Relaxed crystal structures

Cs2CoO3 (Cm), relaxed in r2SCAN+U:
{"group": "Cm", "cell": {"a": 11.427, "b": 6.163, "c": 8.401, "beta": 112.37}, "sites": [["Cs", "2a", 0, 0, 0], ["Cs", "2a", 0.0002, 0, 0.4949], ["Cs", "2a", 0.3294, 0, 0.1752], ["Cs", "2a", 0.3411, 0, 0.6601], ["Co", "2a", 0.6665, 0, 0.4236], ["Co", "2a", 0.6731, 0, 0.7468], ["O", "2a", 0.5416, 0, 0.5184], ["O", "2a", 0.7981, 0, 0.6418], ["O", "4b", 0.1626, 0.2578, 0.3145], ["O", "4b", 0.1771, 0.2718, 0.8589]]}

Ba2CoPtO6 (C2), relaxed in r2SCAN+U:
{"group": "C2", "cell": {"a": 5.714, "b": 9.814, "c": 10.359, "beta": 97.87}, "sites": [["Ba", "2a", 0, 0, 0], ["Ba", "2b", 0, 0.0056, 0.5], ["Ba", "4c", 0.0119, 0.3357, 0.2346], ["Co", "4c", 0.0095, 0.6679, 0.117], ["Pt", "4c", 0.0098, 0.6713, 0.3673], ["O", "2a", 0, 0.5204, 0], ["O", "2b", 0, 0.5202, 0.5], ["O", "4c", 0.011, 0.8181, 0.2304], ["O", "4c", 0.2092, 0.5959, 0.7841], ["O", "4c", 0.2203, 0.7396, 0.0172], ["O", "4c", 0.2288, 0.7478, 0.523], ["O", "4c", 0.2394, 0.5943, 0.2551]]}

Ba2CoGeO6 (C2), relaxed in r2SCAN+U:
{"group": "C2", "cell": {"a": 5.717, "b": 9.886, "c": 9.732, "beta": 93.07}, "sites": [["Ba", "2a", 0, 0.001, 0], ["Ba", "2b", 0, 0, 0.5], ["Ba", "4c", 0.002, 0.3339, 0.2478], ["Co", "4c", 0.0044, 0.6678, 0.1237], ["Ge", "4c", 0.004, 0.6666, 0.3729], ["O", "2a", 0, 0.5227, 0], ["O", "2b", 0, 0.5187, 0.5], ["O", "4c", 0.004, 0.8144, 0.2482], ["O", "4c", 0.2159, 0.5938, 0.762], ["O", "4c", 0.218, 0.7407, 0.0101], ["O", "4c", 0.2216, 0.7406, 0.5111], ["O", "4c", 0.226, 0.5937, 0.2583]]}

Ba2CoPtO6 (Amm2), relaxed in r2SCAN+U:
{"group": "Amm2", "cell": {"a": 9.672, "b": 5.794, "c": 9.886}, "sites": [["Ba", "2a", 0, 0, 0], ["Ba", "2b", 0.5, 0, 0.3399], ["Ba", "4c", 0.2194, 0, 0.6698], ["Co", "4c", 0.1319, 0, 0.3301], ["Pt", "4c", 0.3592, 0, 0.0041], ["O", "2a", 0, 0, 0.4796], ["O", "2b", 0.5, 0, 0.853], ["O", "4c", 0.2475, 0, 0.1744], ["O", "4d", 0, 0.2326, 0.2532], ["O", "4e", 0.5, 0.2216, 0.0806], ["O", "8f", 0.2469, 0.2476, 0.9249]]}

Ba2CoSbO6 (P-6m2), relaxed in r2SCAN+U:
{"group": "P-6m2", "cell": {"a": 5.745, "c": 9.604}, "sites": [["Ba", "1e", "2/3", "1/3", 0], ["Ba", "1d", "1/3", "2/3", 0.5], ["Ba", "2g", 0, 0, 0.217], ["Co", "2h", "1/3", "2/3", 0.1281], ["Sb", "2i", "2/3", "1/3", 0.3535], ["O", "3j", 0.1897, 0.8103, 0], ["O", "3k", 0.8166, 0.1834, 0.5], ["O", "6n", 0.5, 0.5, 0.2484]]}

Ba2CoSbO6 (P63mc), relaxed in r2SCAN+U:
{"group": "P6_3mc", "cell": {"a": 5.752, "c": 9.567}, "sites": [["Ba", "2a", 0, 0, 0.25], ["Ba", "2b", "1/3", "2/3", 0.5271], ["Co", "2b", "1/3", "2/3", 0.1688], ["Sb", "2b", "1/3", "2/3", 0.8943], ["O", "6c", 0.1867, 0.8133, 0.0403], ["O", "6c", 0.5, 0.5, 0.2856]]}

Ba2BiCoO6 (C2), relaxed in r2SCAN+U:
{"group": "C2", "cell": {"a": 5.848, "b": 10.243, "c": 10.045, "beta": 92.43}, "sites": [["Ba", "2a", 0, 0, 0], ["Ba", "2b", 0, 0.3237, 0.5], ["Ba", "4c", 0.0112, 0.662, 0.2074], ["Bi", "4c", 0.0132, 0.9943, 0.3525], ["Co", "4c", 0.0034, 0.3342, 0.1267], ["O", "2a", 0, 0.4898, 0], ["O", "2b", 0, 0.8402, 0.5], ["O", "4c", 0.0276, 0.1604, 0.2391], ["O", "4c", 0.2187, 0.4078, 0.7397], ["O", "4c", 0.2253, 0.2605, 0.9853], ["O", "4c", 0.2341, 0.0716, 0.5187], ["O", "4c", 0.2336, 0.9042, 0.7721]]}

BaCoSi2O6 (Fdd2), relaxed in r2SCAN+U:
{"group": "Fdd2", "cell": {"a": 23.314, "b": 7.324, "c": 7.494}, "sites": [["Ba", "8a", 0, 0, 0.5], ["Co", "8a", 0, 0, 0.0215], ["Si", "16b", 0.0872, 0.229, 0.7738], ["O", "16b", 0.069, 0.0623, 0.8957], ["O", "16b", 0.0298, 0.8021, 0.1758], ["O", "16b", 0.1128, 0.4089, 0.8831]]}

BaCoSi2O6 (C2/c), relaxed in r2SCAN+U:
{"group": "C2/c", "cell": {"a": 9.96, "b": 9.632, "c": 5.302, "beta": 103.22}, "sites": [["Ba", "4e", 0, 0.3001, 0.25], ["Co", "4e", 0, 0.907, 0.25], ["Si", "8f", 0.2808, 0.0872, 0.1949], ["O", "8f", 0.1155, 0.0695, 0.1289], ["O", "8f", 0.3494, 0.2365, 0.2609], ["O", "8f", 0.3413, 0.01, 0.9621]]}
